Relaxed surfaces of B6P (R-3m)

Miller indices refer to the conventional cell with roughly a = 6.0 Å, c = 11.8 Å. A slab's termination, or an adsorbate's site, needn't be the most stable one. Unless it was free, the lattice is the bulk crystal's, which may come from another functional.

A (10-11) slab (72 B and 12 P atoms), relaxed in r2SCAN:
84
Lattice="5.9799 0 0 0 8.6087 0 0 0 26.972" pbc="T T F"
P 2.986 3.208 6.709
P 5.976 5.506 6.707
B 5.976 1.818 7.406
B 2.986 6.909 7.416
B 5.976 3.599 7.546
B 2.986 5.122 7.506
B 1.474 2.563 7.807
B 4.498 2.563 7.807
B 1.507 6.184 7.784
B 4.465 6.184 7.784
B 0.994 0.798 8.446
B 4.978 0.798 8.446
B 2.031 7.93 8.507
B 3.941 7.93 8.507
B 2.026 4.988 8.981
B 3.946 4.988 8.981
B 0.908 3.73 9.052
B 5.064 3.73 9.052
B 1.414 2.161 9.581
B 4.558 2.161 9.581
B 1.575 6.559 9.576
B 4.397 6.559 9.576
B 5.976 1.177 9.944
B 2.986 5.715 10.209
B 2.986 7.465 10.166
B 5.976 2.909 10.35
P 5.976 6.631 10.638
P 2.986 2.301 10.653
P 5.976 0.06 11.506
P 2.986 4.383 11.576
B 2.986 8.005 11.851
B 5.976 3.525 11.965
B 5.976 5.355 12.076
B 2.986 1.151 12.166
B 1.587 0.196 12.582
B 4.385 0.196 12.582
B 1.382 4.433 12.59
B 4.59 4.433 12.59
B 2.047 7.267 13.333
B 3.925 7.267 13.333
B 0.932 2.959 13.46
B 5.04 2.959 13.46
B 0.932 5.941 13.457
B 5.04 5.941 13.457
B 2.047 1.633 13.585
B 3.925 1.633 13.585
B 1.587 0.095 14.336
B 4.385 0.095 14.336
B 1.382 4.467 14.327
B 4.59 4.467 14.327
B 5.976 3.544 14.841
B 2.986 7.749 14.751
B 5.976 5.375 14.953
B 2.986 0.895 15.066
P 2.986 4.517 15.342
P 5.976 0.231 15.411
P 5.976 2.269 16.28
P 2.986 6.599 16.264
B 5.976 5.991 16.568
B 2.986 3.185 16.709
B 2.986 1.435 16.751
B 5.976 7.723 16.973
B 1.574 2.341 17.341
B 4.398 2.341 17.341
B 1.414 6.739 17.336
B 4.558 6.739 17.336
B 2.026 3.911 17.937
B 3.946 3.911 17.937
B 0.908 5.17 17.866
B 5.064 5.17 17.866
B 2.031 0.97 18.411
B 3.941 0.97 18.411
B 0.994 8.101 18.471
B 4.978 8.101 18.471
B 1.507 2.716 19.134
B 4.465 2.716 19.134
B 1.474 6.338 19.11
B 4.498 6.338 19.11
B 2.986 3.778 19.411
B 5.976 5.302 19.372
B 2.986 1.991 19.502
B 5.976 7.082 19.512
P 5.976 3.395 20.211
P 2.986 5.692 20.208

A (0001) slab (36 B and 6 P atoms), relaxed in r2SCAN with the first 14 atoms held:
42
Lattice="5.9799 0 0 -2.9899 5.1787 0 0 0 24.9302" pbc="T T F"
P 0 3.452 10.763
B 0 1.61 11.276
B -1.595 4.374 11.276
B 1.595 4.374 11.276
B 1.394 0.805 11.949
B 4.585 0.805 11.949
B 2.99 3.569 11.949
P 2.99 1.726 12.462
B 0 1.083 13.001
B -2.052 4.637 13.001
B 2.052 4.637 13.001
B 0 2.369 14.167
B -0.938 3.994 14.167
B 0.938 3.994 14.167
P 0 0 6.883
B 1.603 0.925 7.387
B 4.377 0.925 7.387
B 2.99 3.328 7.387
B 2.99 0.123 8.009
B 1.602 2.528 8.009
B 4.378 2.528 8.009
P 0 3.452 8.489
B 2.057 1.188 9.084
B 3.922 1.188 9.084
B 2.99 2.803 9.084
B 0.934 0.539 10.228
B 5.046 0.539 10.228
B 2.99 4.1 10.228
P 2.99 1.726 14.704
B -1.396 2.647 15.212
B 1.396 2.647 15.212
B 0 5.064 15.212
B 0 1.829 15.897
B -1.406 4.264 15.897
B 1.406 4.264 15.897
P 0 0 16.413
B -0.904 2.93 16.951
B 0.904 2.93 16.951
B 0 4.497 16.951
B 2.99 0.776 17.814
B 2.167 2.201 17.814
B 3.813 2.201 17.814

A (10-14) slab (48 B and 8 P atoms), relaxed in r2SCAN:
56
Lattice="5.9799 0 0 0 7.9515 0 0 0 22.8995" pbc="T T F"
B 2.99 0.928 6.921
B 1.64 1.962 7.103
B 4.34 1.962 7.103
P 2.99 7.097 7.232
B 2.119 3.545 7.335
B 3.861 3.545 7.335
B 0 5.973 7.428
P 0 1.377 7.816
B 0.979 4.688 7.907
B 5 4.688 7.907
B 2.99 2.151 8.18
B 1.447 6.444 8.15
B 4.533 6.444 8.15
B 0 7.465 8.335
B 0 4.289 9.361
B 1.415 5.346 9.548
B 4.565 5.346 9.548
B 2.99 1.591 9.752
P 0 2.432 9.829
B 0.939 7.041 9.797
B 5.041 7.041 9.797
B 2.043 0.211 10.521
B 3.937 0.211 10.521
P 2.99 4.787 10.471
B 0 5.619 10.594
B 1.583 1.902 10.762
B 4.397 1.902 10.762
B 2.99 2.934 10.946
B 2.99 7.755 11.954
B 1.583 0.835 12.138
B 4.397 0.835 12.138
B 0 5.07 12.306
B 2.043 2.527 12.379
B 3.937 2.527 12.379
P 2.99 5.902 12.428
P 0 0.306 13.071
B 2.99 1.147 13.147
B 0.939 3.648 13.102
B 5.041 3.648 13.102
B 1.415 5.343 13.351
B 4.565 5.343 13.351
B 0 6.4 13.538
B 0 3.224 14.565
B 2.99 0.587 14.72
B 1.447 4.245 14.749
B 4.533 4.245 14.749
B 0.979 6.002 14.993
B 5 6.002 14.993
P 0 1.36 15.083
B 0 4.716 15.471
B 2.119 7.144 15.565
B 3.861 7.144 15.565
P 2.99 3.592 15.667
B 1.64 0.775 15.796
B 4.34 0.775 15.796
B 2.99 1.809 15.978

A (02-21) slab (60 B and 10 P atoms), relaxed in r2SCAN with the first 28 atoms held:
70
Lattice="5.9799 0 0 -2.9899 8.0728 0 0 0 26.2874" pbc="T T F"
B 2.99 1.895 11.926
B 1.595 2.982 11.879
B 4.384 2.982 11.879
B 2.052 4.723 11.99
B 3.928 4.723 11.99
B 0 6.981 12.049
P 0 0.092 12.189
P 0 2.284 12.669
B 2.99 3.467 12.809
B 2.99 0.481 12.932
B -0.938 5.725 12.868
B 0.938 5.725 12.868
B -1.394 7.466 12.979
B 1.394 7.466 12.979
B -1.394 6.465 14.408
B 1.394 6.465 14.408
B 2.052 0.133 14.52
B 3.928 0.133 14.52
B 0 5.378 14.455
B 0 2.391 14.578
P 2.99 3.574 14.719
P 2.99 5.767 15.199
B 0 6.95 15.339
B 0.938 1.135 15.397
B 5.042 1.135 15.397
B 1.394 2.876 15.509
B 4.585 2.876 15.509
B 0 3.963 15.462
B -1.308 4.349 6.648
B -0.94 5.941 6.818
P 2.969 1.214 6.865
B 0.619 6.195 7.096
B 5.917 0.129 7.251
B -0.627 3.11 7.403
P 3.222 3.319 7.496
B -2.066 6.912 7.727
B -0.19 4.707 7.827
B 2.028 6.84 7.776
B 4.444 0.509 7.947
B 1.402 0.646 7.895
B -0.117 1.654 8.043
B -1.602 7.59 9.313
B 2.993 6.475 9.369
B 1.569 7.529 9.365
B 0.924 1.241 9.502
B 4.979 1.185 9.534
B 3.037 3.469 9.465
P 0.018 4.67 9.686
P -0.025 6.863 10.151
B 2.052 2.246 10.339
B 2.984 8.025 10.278
B 3.907 2.22 10.365
B 1.63 3.975 10.425
B 3.016 5.052 10.369
B 4.391 3.961 10.456
B 0 0.792 16.978
B 1.467 1.849 16.959
B 4.513 1.849 16.959
B 2.99 5.902 16.966
B -0.966 3.632 17.099
B 0.965 3.632 17.099
P 0 7.125 17.32
B 0 2.351 17.628
B 2.99 7.384 17.816
B 2.086 4.713 17.851
B 3.894 4.713 17.851
B -1.628 6.377 17.922
B 1.627 6.377 17.922
P 2.99 1.185 17.969
B 2.99 5.874 18.776

A (01-12) slab (36 B and 6 P atoms), relaxed in r2SCAN:
42
Lattice="5.2409 0 0 0 5.9799 0 0 0 24.2985" pbc="T T F"
B 0.847 0 6.953
B 2.214 0.795 7.095
B 2.214 5.185 7.095
P 4.902 2.99 7.328
B 0.758 1.466 7.834
B 0.758 4.513 7.834
B 3.349 0 8.205
B 5.046 0 8.342
B 2.366 1.442 8.669
B 2.366 4.538 8.669
P 3.417 2.99 8.981
B 0.886 0.94 9.558
B 0.886 5.04 9.558
B 2.366 0 9.698
B 4.187 2.99 10.72
B 0.438 2.052 10.826
B 0.438 3.928 10.826
P 3.212 0 11.408
B 4.209 1.595 11.766
B 4.209 4.385 11.766
B 1.512 2.99 12.047
B 3.235 2.99 12.252
B 0.538 1.595 12.533
B 0.538 4.385 12.533
P 1.534 0 12.89
B 4.308 2.052 13.472
B 4.308 3.928 13.472
B 0.559 2.99 13.579
B 2.38 0 14.601
B 3.86 0.94 14.741
B 3.86 5.04 14.741
P 1.33 2.99 15.318
B 2.381 1.442 15.629
B 2.381 4.538 15.629
B 4.941 0 15.956
B 1.397 0 16.093
B 3.988 1.466 16.464
B 3.988 4.513 16.464
P 5.085 2.99 16.971
B 2.533 0.795 17.203
B 2.533 5.185 17.203
B 3.9 0 17.345

A (20-25) slab (72 B and 12 P atoms), relaxed in r2SCAN:
84
Lattice="5.9799 0 0 -2.9899 11.6914 0 0 0 24.2093" pbc="T T F"
P 0 5.812 7.143
B 2.99 4.091 7.211
B 0.945 1.437 7.674
B 5.035 1.437 7.674
B 2.99 10.448 7.657
B -1.638 11.476 7.7
B 1.638 11.476 7.7
B 1.968 2.839 7.826
B 4.012 2.839 7.826
B 1.509 4.722 7.878
B 4.47 4.722 7.878
B 2.99 5.641 8.006
P 2.99 8.497 8.351
P 0 11.03 8.515
B 0 0.26 8.712
B 0 7.338 8.669
B 2.99 2.615 9.331
B 0 9.264 9.327
B 1.566 3.697 9.382
B 4.414 3.697 9.382
B 2.08 5.373 9.466
B 3.9 5.373 9.466
B -1.405 8.221 9.45
B 1.405 8.221 9.45
B -0.961 6.569 9.904
B 0.961 6.569 9.904
P 2.99 0.898 10.241
B 0 0.159 10.393
P 0 3.352 10.416
B 2.99 4.055 10.379
B -0.934 9.327 10.866
B 0.934 9.327 10.866
B -1.398 7.662 11.167
B 1.398 7.662 11.167
B 1.417 0.625 11.327
B 4.563 0.625 11.327
B 0 1.673 11.339
B 0 6.611 11.352
B -2.034 10.594 11.37
B 2.034 10.594 11.37
B 2.99 3.902 12.122
P 0 4.845 12.085
P 2.99 7.29 12.125
B 0 8.233 12.087
B 0.955 1.54 12.839
B 5.024 1.54 12.839
B 2.99 5.523 12.858
B 2.99 10.462 12.87
B -1.573 11.51 12.882
B 1.573 11.51 12.882
B 1.592 4.473 13.042
B 4.388 4.473 13.042
B 2.055 2.808 13.343
B 3.924 2.808 13.343
B 0 0.284 13.816
B 0 8.08 13.83
P 2.99 8.782 13.793
P 0 11.237 13.968
B 2.029 5.566 14.305
B 3.951 5.566 14.305
B -0.91 6.762 14.744
B 0.91 6.762 14.744
B 1.585 3.914 14.759
B 4.395 3.914 14.759
B -1.424 8.438 14.828
B 1.424 8.438 14.828
B 2.99 2.871 14.882
B 0 9.52 14.879
B 0 0.184 15.498
B 2.99 4.797 15.541
P 2.99 1.105 15.694
P 0 3.638 15.858
B 0 6.494 16.203
B -1.48 7.413 16.331
B 1.48 7.413 16.331
B -1.022 9.295 16.384
B 1.022 9.295 16.384
B 1.352 0.659 16.509
B 4.628 0.659 16.509
B -2.045 10.698 16.536
B 2.045 10.698 16.536
B 0 1.687 16.553
B 0 8.044 16.998
P 2.99 6.322 17.066

A (10-10) slab (72 B and 12 P atoms), relaxed in r2SCAN:
84
Lattice="5.9799 0 0 0 11.8292 0 0 0 23.9975" pbc="T T F"
P 0 6.141 7.04
B 2.99 7.907 7.158
B 1.268 10.582 7.614
B 4.712 10.582 7.614
B 1.363 0.378 7.689
B 4.617 0.378 7.689
B 1.503 7.27 7.772
B 4.477 7.27 7.772
B 2.99 6.388 7.867
B 2.045 9.124 7.916
B 3.935 9.124 7.916
B 0 1.315 8.046
P 2.99 1.047 8.404
P 2.99 3.339 8.391
B 0 11.404 8.449
B 0 4.558 8.611
B 0 2.656 9.098
B 2.031 6.48 9.292
B 3.949 6.48 9.292
B 1.395 3.706 9.403
B 4.585 3.706 9.403
B 1.566 8.187 9.358
B 4.413 8.187 9.358
B 2.99 9.233 9.59
B 0.917 5.357 9.852
B 5.063 5.357 9.852
B 2.99 7.595 10.216
B 2.99 0.362 10.334
P 0 8.737 10.304
P 0 10.937 10.32
B 0.937 2.582 10.746
B 5.043 2.582 10.746
B 2.99 10.445 10.886
B 1.39 4.268 11.087
B 4.59 4.268 11.087
B 1.602 11.485 11.193
B 4.377 11.485 11.193
B 2.049 1.397 11.418
B 3.931 1.397 11.418
B 0 5.314 11.402
B 0 3.596 11.863
P 2.99 4.777 11.97
P 2.99 7.053 12.028
B 0 8.233 12.134
B 0 6.515 12.595
B 2.049 10.432 12.579
B 3.931 10.432 12.579
B 1.602 0.344 12.805
B 4.377 0.344 12.805
B 1.39 7.561 12.911
B 4.59 7.561 12.911
B 2.99 1.384 13.112
B 0.937 9.247 13.251
B 5.043 9.247 13.251
P 0 0.892 13.678
P 0 3.092 13.693
B 2.99 11.467 13.664
B 2.99 4.234 13.782
B 0.917 6.472 14.145
B 5.063 6.472 14.145
B 2.99 2.596 14.408
B 1.566 3.642 14.64
B 4.413 3.642 14.64
B 1.395 8.123 14.594
B 4.585 8.123 14.594
B 2.031 5.35 14.706
B 3.949 5.35 14.706
B 0 9.173 14.899
B 0 7.271 15.387
B 0 0.425 15.549
P 2.99 8.49 15.606
P 2.99 10.782 15.594
B 0 10.515 15.951
B 2.045 2.705 16.081
B 3.935 2.705 16.081
B 2.99 5.441 16.131
B 1.503 4.559 16.226
B 4.477 4.559 16.226
B 1.363 11.451 16.309
B 4.617 11.451 16.309
B 1.268 1.247 16.383
B 4.712 1.247 16.383
B 2.99 3.922 16.839
P 0 5.689 16.957

A (12-32) slab (72 B and 12 P atoms), relaxed in r2SCAN with the first 31 atoms held:
84
Lattice="7.9515 0 0 -2.4116 8.2641 0 0 0 24.6646" pbc="T T F"
B 6.386 1.691 10.412
B 5.029 5.779 10.537
P 4.532 1.255 10.581
B 6.793 3.377 10.764
B 7.699 0.539 10.859
B 3.338 6.173 10.873
B 3.965 4.49 11.037
B 0.532 3.313 11.278
B 1.159 1.629 11.442
B 4.749 7.264 11.456
B 5.656 4.426 11.551
P -0.035 6.548 11.734
B -0.532 2.024 11.778
B 6.062 6.111 11.903
B 2.932 5.167 12.27
B 3.987 0.991 12.395
P 1.078 4.731 12.439
B 3.338 6.852 12.622
B 2.295 1.385 12.731
B 4.245 4.015 12.717
B 0.51 7.966 12.895
B 5.029 6.788 13.137
B 3.707 2.476 13.314
B 5.656 5.105 13.3
B 2.202 7.902 13.409
P 6.874 1.76 13.592
B 3.965 5.499 13.637
B 5.019 1.323 13.762
B 1.889 0.379 14.128
B 0.532 4.467 14.253
P -2.377 8.207 14.297
B 1.447 7.045 6.944
P 2.103 2.905 7.072
B 3.118 4.586 7.326
B 3.568 1.812 7.419
B 0.444 5.914 7.411
B -0.04 7.43 7.369
B 4.791 4.617 7.508
B 3.641 0.251 7.749
P 4.518 7.905 7.808
B 5.723 3.401 7.934
B 2.116 5.763 7.874
B 2.65 7.462 8.149
B 3.939 3.249 8.155
B 0.682 2.375 8.645
B -0.65 6.44 8.597
P 5.42 6.069 8.673
B 6.883 2.75 8.976
B 0.722 5.311 9.019
B -0.178 8.161 8.974
B 7.431 1.028 9.093
B 1.566 8.093 9.427
B 0.29 3.789 9.614
B 2.178 6.441 9.579
B 1.143 0.977 9.697
B 0.478 6.805 9.93
P 3.424 3.03 9.974
B 1.585 2.637 10.097
B 2.3 2.046 14.462
B -1.164 4.853 14.616
B 0.783 7.497 14.605
B -0.575 3.176 14.763
B 3.985 2.018 15.03
B 4.581 0.319 15.199
B 1.155 3.066 15.209
B 0.282 5.961 15.212
B 2.875 0.721 15.546
P 3.48 5.169 15.505
B 1.61 4.77 15.621
B 6.268 3.838 16.018
B 5.051 7.932 15.959
P 4.428 3.371 16.355
B -1.135 5.538 16.374
B 3.411 8.247 16.386
B -0.369 2.646 16.459
B 4.039 6.677 16.519
B 0.979 3.717 16.835
B 0.533 5.28 16.818
B 7.111 1.075 16.932
B 5.738 6.709 16.932
B -0.51 4.162 17.232
B 0.558 0.098 17.31
P 2.318 0.623 17.426
B 4.511 7.806 17.682

A (01-15) slab (60 B and 10 P atoms), relaxed in r2SCAN with the first 28 atoms held:
70
Lattice="5.9799 0 0 2.9899 9.4892 0 0 0 24.2509" pbc="T T F"
B 1.595 0.94 10.283
B 4.384 0.94 10.283
P 2.99 7.634 10.256
B 4.585 8.685 10.34
B 7.374 8.685 10.34
P 5.98 1.991 10.367
B 2.052 4.763 10.975
B 3.928 4.763 10.975
B 2.99 1.631 11.124
B 5.98 8.233 11.286
B 2.99 6.172 11.488
B 2.99 3.285 11.65
B 2.052 0.153 11.799
B 3.928 0.153 11.799
P 5.98 2.924 12.408
B 4.384 5.719 12.434
B 7.575 5.719 12.434
B 1.595 3.975 12.492
B 4.384 3.975 12.492
P 5.98 6.77 12.518
B 0.938 0.052 13.127
B 5.042 0.052 13.127
B 2.99 6.409 13.276
B 2.99 3.522 13.438
B 5.98 1.461 13.64
B 2.99 8.064 13.802
B 2.052 4.931 13.951
B 3.928 4.931 13.951
B 5.98 1.495 7.338
B 5.98 4.649 7.26
B 5.98 3.069 7.453
B 0.829 0.138 7.609
B 5.151 0.138 7.609
B 2.99 8.278 7.583
P 2.99 2.903 7.931
B 1.422 3.978 8.223
B 4.558 3.978 8.223
B 4.709 5.643 8.164
B 7.251 5.643 8.164
P 2.99 6.571 8.186
B 5.101 9.448 8.797
B 6.858 9.448 8.797
B 5.98 6.337 9.15
B 5.98 3.437 9.164
B 2.99 1.459 9.282
B 5.98 7.992 9.523
B 5.067 4.903 9.718
B 6.892 4.903 9.718
B 1.397 1.011 14.557
B 4.583 1.011 14.557
P 2.99 2.063 14.633
P 5.98 7.669 14.624
B 4.383 8.744 14.682
B 7.577 8.744 14.682
B 5.098 4.794 15.208
B 6.862 4.794 15.208
B 5.98 1.728 15.369
B 2.99 8.3 15.696
B 5.98 3.322 15.904
B 5.98 6.188 15.852
B 0.895 0.331 16.115
B 5.085 0.331 16.115
P 2.99 2.817 16.74
B 1.329 3.961 16.732
B 4.651 3.961 16.732
B 4.56 5.664 16.679
B 7.4 5.664 16.679
P 2.99 6.67 16.763
B 2.211 0.594 17.091
B 3.769 0.594 17.091
